Relaxed structures: amorphous Si40Te60

A learned potential made each cell by melting and quenching, and DFT then relaxed it at 0 K.

A cell of the glass, with its volume free (Si40Te60), relaxed in r2SCAN+rVV10:
100
Lattice="15.139 0 0 0 15.139 0 0 0 15.139" pbc="T T T"
Te 12.727 15.058 0.111
Si 2.71 13.55 0.301
Te 3.577 11.199 0.401
Si 9.809 6.282 0.517
Si 14.645 13.458 0.635
Si 14.855 4.68 0.735
Si 14.283 6.907 0.793
Si 4.533 5.915 1.049
Si 6.928 8.212 0.952
Te 1.29 8.041 1.366
Si 5.857 11.694 1.37
Si 11.403 4.996 1.589
Te 13.739 11.25 1.567
Si 5.898 14.048 1.617
Te 8.231 14.972 1.766
Si 11.447 12.26 1.927
Te 4.709 8.201 2.169
Te 1.27 14.176 2.295
Te 8.556 7.133 2.53
Te 2.664 2.626 2.643
Te 6.572 3.104 2.737
Te 12.624 6.981 2.652
Si 0.447 3.818 2.865
Si 4.437 4.413 2.859
Te 10.5 3.407 3.164
Te 14.069 1.809 3.262
Te 10.032 10.668 3.282
Te 11.59 14.158 3.62
Te 6.281 10.708 3.676
Te 4.695 14.523 3.793
Te 0.4 5.507 4.811
Te 4.361 5.864 5.044
Si 10.178 12.544 4.992
Si 6 12.774 5.031
Te 7.757 3.735 5.189
Te 2.617 9.287 5.397
Si 14.253 2.091 5.716
Te 8.165 13.865 5.83
Si 13.695 4.324 6.032
Te 11.195 4.922 6.125
Te 1.262 13.081 6.383
Si 5.798 4.445 6.56
Te 1.479 1.965 6.681
Si 4.354 8.027 6.945
Te 12.456 0.837 6.992
Si 2.8 11.161 7.007
Si 5.002 11.926 6.97
Te 9.935 8.501 7.089
Te 11.626 12.226 7.077
Te 14.264 8.851 7.233
Te 6.266 9.79 7.329
Te 4.947 2.651 8.199
Te 6.55 6.234 8.339
Si 12.129 7.954 8.269
Si 11.901 5.628 8.516
Si 10.264 10.612 8.468
Te 5.233 13.876 8.544
Te 14.253 4.473 8.568
Si 1.047 13.787 8.793
Si 0.622 0.983 8.857
Si 13.594 1.874 8.974
Si 2.31 10.152 9.114
Te 3.034 7.776 9.159
Si 15.111 10.146 9.265
Te 8.931 3.295 9.73
Te 9.474 14.728 9.695
Si 6.104 4.213 9.764
Te 8.207 11.182 9.835
Te 14.279 12.505 9.883
Si 3.146 13.527 9.905
Te 11.56 9.284 10.381
Te 10.507 5.401 10.604
Te 1.433 1.924 11.028
Si 10.19 1.485 11.132
Si 14.112 9.1 11.117
Te 7.074 7.766 11.154
Te 3.242 11.336 11.15
Te 12.734 1.628 11.308
Te 3.668 0.356 11.43
Si 9.26 12.886 11.418
Te 13.934 6.662 11.734
Te 4.956 4.234 11.955
Si 5.45 6.706 12.594
Te 11.368 12.149 12.656
Te 3.235 7.886 12.934
Te 7.335 13.459 12.981
Te 14.348 10.063 13.402
Te 9.595 1.664 13.589
Te 0.914 13.487 13.666
Si 13.253 7.791 13.981
Te 1.418 4.46 14.057
Te 10.769 8.205 14.22
Te 8.245 4.867 14.28
Si 9 14.514 14.543
Si 6.332 6.406 14.723
Te 12.718 3.846 14.863
Si 10.962 13.264 14.921
Te 4.56 0.1 14.998
Si 2.637 6.503 14.958
Te 7.52 10.447 15.023

A cell of the glass, with its volume free (Si40Te60), relaxed in r2SCAN+rVV10:
100
Lattice="15.0625 0 0 0 15.0625 0 0 0 15.0625" pbc="T T T"
Si 2.144 9.699 0.008
Te 2.491 0.949 0.481
Te 7.785 10.625 0.877
Te 13.557 14.198 1.085
Si 4.161 2.697 1.215
Te 0.53 8.253 1.245
Si 12.02 6.875 1.306
Si 11.447 0.492 1.384
Te 8.016 7.979 1.63
Te 4.093 9.317 1.602
Te 3.002 4.904 1.74
Te 9.537 13.969 1.843
Te 5.62 13.295 2.028
Te 13.824 5.207 2.092
Si 1.925 12.558 2.388
Te 11.061 2.603 2.678
Si 10.329 7.911 2.735
Si 2.262 14.899 2.743
Si 4.003 11.526 2.805
Te 5.631 2.1 3.169
Te 10.7 10.404 3.361
Si 14.041 13.939 3.544
Si 4.474 14.979 3.539
Te 0.167 11.758 3.993
Te 0.431 0.84 4.162
Si 3.291 5.123 4.218
Si 14.58 6.271 4.247
Te 13.332 8.457 4.335
Te 9.829 6.267 4.602
Te 1.853 7.15 4.602
Te 5.604 5.857 4.909
Te 11.95 14.092 4.977
Te 12.056 1.783 5.163
Te 4.574 10.77 5.154
Te 8.471 12.979 5.405
Te 2.413 3.224 5.676
Si 9.683 10.732 5.654
Si 4.904 14.616 5.822
Si 11.926 6.969 5.854
Si 6.078 12.595 6.094
Te 13.547 5.028 6.223
Te 8.125 8.965 6.558
Te 6.215 1.506 6.831
Te 2.812 13.876 6.991
Si 4.273 3.163 7.346
Si 5.13 5.351 7.341
Si 11.205 10.552 7.462
Te 13.274 11.972 7.51
Si 11.741 8.263 7.836
Te 14.733 0.705 8.039
Te 3.45 7.038 8.142
Te 7.505 5.41 8.182
Te 14.219 8.029 8.342
Te 1.897 10.774 8.544
Si 7.742 10.449 8.58
Te 5.845 12.14 8.553
Si 2.051 0.401 8.801
Te 10.917 4.827 8.864
Si 14.545 10.411 9.05
Si 3.289 2.349 9.302
Te 9.927 11.309 9.516
Te 7.237 1.813 9.781
Si 10.811 7.205 9.751
Te 14.735 4.229 9.925
Si 14.157 1.751 10.271
Te 6.656 8.955 10.281
Te 11.619 1.445 10.357
Si 3.181 6.063 10.446
Si 2.079 3.98 10.512
Si 7.367 5.679 10.715
Si 1.762 11.888 10.814
Si 1.972 14.299 10.85
Si 4.936 1.843 10.889
Si 8.724 7.613 10.873
Si 10.894 3.756 11.126
Te 14.505 11.13 11.512
Te 1.444 7.513 11.596
Si 5.175 5.735 11.721
Te 12.502 7.191 11.659
Te 8.393 3.506 11.885
Te 4.239 14.695 11.945
Te 3.83 11.041 12.011
Te 7.279 11.784 11.994
Te 0.066 0.33 12.141
Si 4.771 3.552 12.535
Si 12.02 4.975 12.891
Te 2.304 3.576 13.028
Si 3.025 8.858 13.005
Te 9.17 8.104 13.304
Te 5.088 7.454 13.62
Si 8.801 10.573 13.6
Te 10.983 11.862 13.563
Te 7.414 14.065 13.586
Te 13.839 3.584 13.684
Te 11.165 0.97 13.976
Si 9.785 13.925 14.396
Te 6.058 3.006 14.628
Te 10.513 5.275 14.983
Te 13.171 8.67 14.979
Te 1.608 12.186 14.96

A cell of the glass, with its volume free (Si40Te60), relaxed in r2SCAN+rVV10:
100
Lattice="15.0147 0 0 0 15.0147 0 0 0 15.0147" pbc="T T T"
Te 10.99 13.039 0.147
Si 7.292 3.019 0.336
Si 13.951 8.698 0.334
Te 8.331 0.692 0.392
Te 9.114 4.792 0.384
Te 4.37 9.366 0.412
Si 14.586 5.451 0.457
Te 8.653 9.726 0.555
Si 6.4 10.93 0.621
Te 1.382 11.411 1.012
Si 2.409 3.717 1.431
Te 4.217 5.498 1.474
Te 0.613 7.381 1.745
Si 14.673 13.13 1.669
Te 3.896 1.696 1.805
Te 12.15 9.647 1.868
Te 12.233 2.137 2.039
Si 5.704 3.505 2.004
Si 12.529 12.193 2.024
Si 13.65 4.234 2.218
Si 10.41 3.863 2.349
Te 6.268 12.435 2.613
Te 11.857 5.843 3.051
Te 6.349 8.255 3.282
Te 0.826 3.816 3.449
Te 0.32 14.651 3.553
Te 2.975 10.125 3.934
Te 6.86 4.536 4.041
Si 8.996 3.2 4.115
Si 5.465 10.489 4.053
Te 8.463 0.746 4.388
Te 11.788 13.029 4.35
Te 14.552 10.031 4.541
Te 3.786 14.165 4.884
Te 8.172 7.854 5.342
Si 14.085 13.502 5.431
Si 2.697 11.993 5.609
Te 8.431 11.887 5.908
Te 12.651 3.096 6.067
Si 10.164 3.657 6.128
Si 0.396 11.701 6.082
Te 5.003 2.472 6.32
Te 4.186 6.383 6.252
Si 6.119 10.829 6.268
Si 7.265 1.345 6.603
Te 10.705 6.18 6.609
Te 0.521 7.402 6.553
Si 4.321 0.167 7.123
Te 1.215 3.289 7.053
Si 6.819 8.853 7.237
Te 11.783 10.047 7.154
Te 13.96 0.071 7.429
Si 2.096 5.637 7.443
Te 4.032 11.339 7.659
Si 12.656 4.902 7.839
Te 9.003 2.52 8.027
Si 9.63 11.157 8.077
Te 6.544 14.449 8.094
Si 5.301 7.391 8.277
Si 14.022 6.747 8.415
Te 0.418 11.415 8.646
Si 2.71 0.093 8.845
Si 0.694 13.89 8.866
Si 12.281 8.305 8.952
Si 8.168 9.564 9.017
Te 7.011 5.674 9.06
Si 10.56 6.728 9.139
Te 9.906 13.533 9.055
Si 1.8 2.249 9.297
Si 2.385 5.848 9.733
Si 8.555 7.446 10.01
Te 11.447 4.563 10.099
Te 6.46 11.085 10.068
Si 3.91 7.572 10.238
Te 3.509 3.704 10.457
Te 14.64 2.081 10.652
Te 0.072 6.214 10.666
Te 4.152 14.459 10.793
Si 0.133 14.625 11.034
Te 12.747 9.062 11.308
Te 2.92 9.668 11.305
Te 13.141 13.226 11.551
Te 8.085 2.791 11.717
Te 10.61 10.829 11.74
Te 8.668 13.622 11.692
Te 5.121 6.679 12.281
Si 6.655 10.395 12.449
Te 9.022 7.14 12.482
Te 2.017 14.322 12.707
Si 4.777 9.066 12.941
Si 9.189 0.858 12.964
Te 11.575 1.653 13.019
Si 8.786 9.583 13.051
Te 5.857 2.985 13.289
Te 6.206 12.547 13.706
Si 12.552 14.411 13.713
Te 14.857 10.564 13.889
Te 12.971 6.724 14.034
Te 1.139 3.871 14.256
Te 14.666 15.01 14.934

A cell of the glass, with its volume free (Si40Te60), relaxed in r2SCAN+rVV10:
100
Lattice="14.8457 0 0 0 14.8457 0 0 0 14.8457" pbc="T T T"
Si 11.551 5.267 0.046
Si 9.168 2.1 0.357
Te 9.127 5.971 0.416
Si 8.867 11.19 0.372
Te 6.476 11.869 0.472
Te 12.547 11.573 0.713
Te 5.124 0.535 0.848
Si 4.116 7.2 1.343
Si 9.354 14.783 1.279
Te 13.649 5.126 1.438
Te 1.683 12.856 1.524
Si 7.072 13.986 1.657
Si 8.498 3.93 1.762
Te 3.481 9.616 1.779
Te 2.37 5.448 1.859
Si 13.321 0.413 2.129
Te 5.979 3.955 2.308
Te 13.969 9.556 2.518
Te 9.668 10.665 2.738
Si 5.6 6.351 2.921
Te 13.742 2.805 3.09
Si 14.801 13.612 3.229
Te 11.022 14.732 3.188
Te 7.586 7.785 3.277
Si 1.556 9.098 3.29
Te 2.496 1.558 3.847
Te 9.966 4.02 3.812
Si 1.913 6.875 3.881
Si 6.744 13.657 3.944
Si 14.24 11.488 4.202
Te 4.657 12.375 4.533
Si 8.816 6.098 4.734
Te 8.85 12.506 4.744
Te 6.809 1.175 4.9
Si 0.895 14.801 5.028
Te 14.752 5.98 5.057
Te 4.154 7.04 5.084
Te 1.514 10.566 5.323
Si 4.335 1.236 5.524
Te 10.646 7.582 5.67
Te 12.28 11.182 5.747
Te 13.466 0.669 5.898
Te 7.041 5.275 6.359
Si 4.188 13.953 6.464
Te 10.09 1.435 6.849
Te 7.315 9.931 7.056
Te 4.141 3.123 7.203
Te 1.806 13.802 7.191
Si 0.935 5.486 7.326
Te 11.287 3.802 7.463
Te 1.386 2.994 7.611
Si 9.21 8.362 7.593
Te 3.061 6.74 7.885
Si 13.152 12.046 7.972
Si 8.109 6.436 8.331
Si 13.545 14.397 8.307
Te 13.719 6.498 8.463
Te 5.729 14.205 8.458
Si 11.208 0.025 8.637
Te 9.445 13.011 8.609
Te 3.891 10.464 8.876
Si 9.409 4.627 9.032
Te 0.069 10.446 8.971
Si 11.289 11.428 9.231
Si 6.236 9.564 9.31
Te 7.762 2.773 9.445
Te 10.575 9.022 9.615
Te 6.487 7.157 10.128
Si 4.955 12.428 10.102
Te 2.039 7.541 10.649
Te 3.315 3.238 10.752
Si 14.537 6.516 10.827
Te 11.344 0.989 11.003
Te 6.899 11.157 11.16
Si 9.479 2.663 11.316
Te 10.345 5.037 11.333
Te 1.374 14.011 11.284
Si 14.161 10.476 11.397
Te 12.118 11.948 11.575
Te 14.307 4.246 11.902
Si 3.722 13.268 11.955
Te 7.386 14.678 12.231
Si 13.886 8.223 12.313
Si 1.884 4.214 12.581
Si 0.777 11.924 12.63
Si 4.406 2.349 12.844
Si 2.443 6.504 12.966
Si 5.054 0.094 13.138
Si 8.11 2.101 13.126
Te 3.13 11.107 13.139
Te 6.375 3.88 13.209
Te 11.74 7.619 13.61
Te 8.929 9.378 13.642
Te 4.784 7.108 13.745
Te 0.76 7.949 14.193
Te 11.475 2.77 14.34
Te 10.306 13.199 14.322
Te 2.417 2.606 14.436
Te 13.794 0.258 14.477
Si 14.67 12.727 14.665

A cell of the glass, with its volume free (Si40Te60), relaxed in r2SCAN+rVV10:
100
Lattice="15.2623 0 0 0 15.2623 0 0 0 15.2623" pbc="T T T"
Si 15.136 4.969 0.142
Te 4.451 6.701 0.278
Si 11.226 13.483 0.309
Te 13.525 14.525 0.347
Si 0.5 7.281 0.643
Te 1.395 3.028 0.851
Te 9.505 7.901 0.913
Te 12.89 4.716 1.316
Si 11.608 11.363 1.333
Si 13.982 8.581 1.6
Si 7.621 13.389 1.575
Te 9.691 14.816 1.831
Te 2.478 7.849 2.045
Si 9.907 10.014 2.281
Te 7.961 4.221 2.45
Te 4.945 1.148 2.474
Te 7.606 11.008 2.539
Si 13.075 6.759 2.788
Te 4.311 12.215 2.803
Si 13.923 14.132 2.781
Si 8.981 6.47 2.955
Te 1.174 14.208 3.063
Si 5.954 14.165 3.064
Te 14.89 10.356 3.228
Si 12.962 12.015 3.181
Si 11.072 6.788 3.977
Te 12.912 0.789 4.076
Te 3.898 5.17 4.135
Si 6.431 5.079 4.301
Te 14.954 6.324 4.466
Te 7.269 7.441 4.532
Te 10.6 9.19 4.614
Si 3.811 1.281 4.715
Te 1.28 1.164 4.778
Te 11.45 12.305 5.218
Si 4.271 11.595 5.252
Te 6.89 14.284 5.418
Te 2.75 9.594 5.546
Si 4.273 3.288 5.748
Si 11.947 14.683 5.945
Si 11.568 5.917 6.083
Te 12.026 3.462 6.26
Te 6.726 3.572 6.308
Te 6.356 10.778 6.448
Si 4.708 15.136 6.354
Te 9.841 0.652 6.627
Si 13.689 6.783 6.633
Te 3.044 13.29 6.643
Te 14.002 9.25 6.959
Te 9.535 6.399 7.44
Si 4.419 9.463 7.427
Te 14.933 12.623 7.666
Te 2.767 2.996 7.768
Te 4.912 7.068 7.968
Si 13.106 14.346 7.953
Te 14.857 5.275 8.316
Si 4.385 1.107 8.431
Si 12.637 4.116 8.637
Te 14.512 0.84 9.045
Si 9.75 15.181 9.033
Si 10.843 5.444 9.387
Si 13.228 9.546 9.355
Te 3.415 10.678 9.4
Te 11.329 13.244 9.367
Te 6.133 2.564 9.66
Te 10.728 9.513 9.794
Te 7.52 14.161 9.767
Te 3.257 14.731 10.013
Si 12.798 2.322 10.161
Te 14.577 11.524 10.162
Te 7.741 6.912 10.415
Si 5.342 7.648 10.399
Si 10.594 1.549 10.488
Te 9.357 3.759 10.64
Si 11.426 7.274 10.791
Te 13.891 7.8 11
Si 5.167 9.919 11.01
Te 7.49 10.877 11.236
Si 6.573 0.695 11.33
Te 3.393 6.572 11.5
Si 4.292 0.604 12.036
Te 3.612 3.02 12.305
Si 13.608 2.668 12.426
Te 0.078 0.835 12.611
Si 10.347 0.721 12.699
Te 14.779 4.905 12.865
Si 8.296 7.113 12.866
Te 10.838 13.501 13.045
Te 10.786 6.632 13.119
Te 4.087 10.358 13.244
Te 7.905 1.206 13.448
Si 3.389 7.945 13.602
Te 7.764 9.5 13.63
Te 0.921 8.43 13.733
Si 1.989 1.871 13.907
Te 11.618 2.446 14.033
Te 6.953 5.437 14.067
Te 3.36 14.982 14.232
Te 6.854 13.178 14.51
Te 12.841 9.861 14.989

A cell of the glass, with its volume free (Si40Te60), relaxed in r2SCAN+rVV10:
100
Lattice="15.0201 0 0 0 15.0201 0 0 0 15.0201" pbc="T T T"
Te 11.005 4.292 0.117
Te 6.184 10.948 0.12
Si 5.246 2.79 0.219
Si 0.874 3.855 0.372
Te 13.31 9.026 0.398
Te 9.387 0.495 0.49
Si 11.888 0.665 0.635
Te 5.483 0.337 0.748
Si 2.707 5.263 0.725
Si 9.001 2.972 0.871
Si 14.576 6.897 0.924
Si 8.183 9.778 0.868
Te 2.003 7.637 1.307
Si 12.269 2.733 1.61
Te 2.527 12.949 1.782
Si 14.43 3.472 2.149
Te 12.777 13.877 2.138
Te 4.291 4.012 2.253
Te 9.98 10.829 2.261
Te 0.649 10.951 2.302
Te 6.458 8.6 2.376
Si 14.15 5.674 2.933
Te 8.624 3.133 3.368
Te 7.667 13.923 3.543
Si 11.035 2.359 3.615
Te 0.334 1.88 3.828
Te 11.928 6.046 4.035
Si 8.441 11.616 4.112
Si 3.198 13.182 4.173
Te 8.05 6.99 4.265
Te 11.553 0.004 4.405
Te 4.208 0.437 4.375
Si 6.528 10.25 4.404
Te 1.021 6.435 4.455
Si 0.864 10.861 4.837
Si 4.557 11.416 5.039
Si 11.872 3.773 5.24
Te 13.617 9.825 5.186
Si 6.236 14.438 5.556
Si 14.105 3.07 5.659
Te 2.919 9.565 5.664
Te 1.133 13.209 5.658
Si 7.372 8.671 5.974
Te 9.903 11.712 6.184
Si 0.336 4.897 6.346
Te 2.629 3.92 6.665
Te 7.097 1.452 6.791
Te 5.707 12.458 7.06
Te 8.162 5.122 7.183
Si 9.249 9.479 7.185
Te 11.088 7.7 7.303
Te 10.505 3.483 7.384
Te 14.385 1.542 7.647
Si 13.107 9.231 7.609
Te 5.723 7.668 7.666
Te 3.163 0.098 8.275
Te 10.975 0.125 8.28
Si 1.759 2.216 8.295
Te 13.829 5.514 8.357
Te 12.416 11.371 8.797
Te 1.99 7.179 8.912
Si 14.581 7.879 8.932
Si 6.969 0.811 9.248
Te 2.244 11.269 9.233
Te 8.354 13.726 9.509
Te 4.891 4.522 9.607
Si 7.424 4.549 9.597
Te 8.684 9.951 9.601
Si 6.912 8.17 9.853
Te 14.634 14.233 10.055
Si 4.747 0.633 10.165
Si 2.847 9.06 10.299
Si 12.252 0.199 10.378
Te 8.433 2.46 10.521
Te 1.559 2.989 10.67
Te 6.265 12.062 10.687
Si 4.031 2.663 11.106
Si 13.999 8.699 11.114
Te 8.174 6.369 11.155
Si 12.939 10.813 11.229
Te 5.025 8.678 11.521
Si 1.58 11.657 11.633
Si 4.985 13.913 11.714
Te 12.201 7.073 11.808
Si 14.45 12.514 11.825
Te 12.892 2.182 11.918
Te 10.776 14.128 12.123
Te 1.289 9.099 12.434
Te 11.027 10.838 12.908
Te 3.104 12.999 13.132
Te 6.718 14.797 13.335
Si 3.8 3.057 13.436
Te 3.614 5.559 13.413
Si 12.604 0.214 13.494
Si 11.421 8.511 13.774
Te 14.441 5.341 13.949
Te 14.41 13.541 14.121
Te 1.714 1.795 14.264
Te 7.284 4.013 14.42
Te 9.209 7.71 14.725
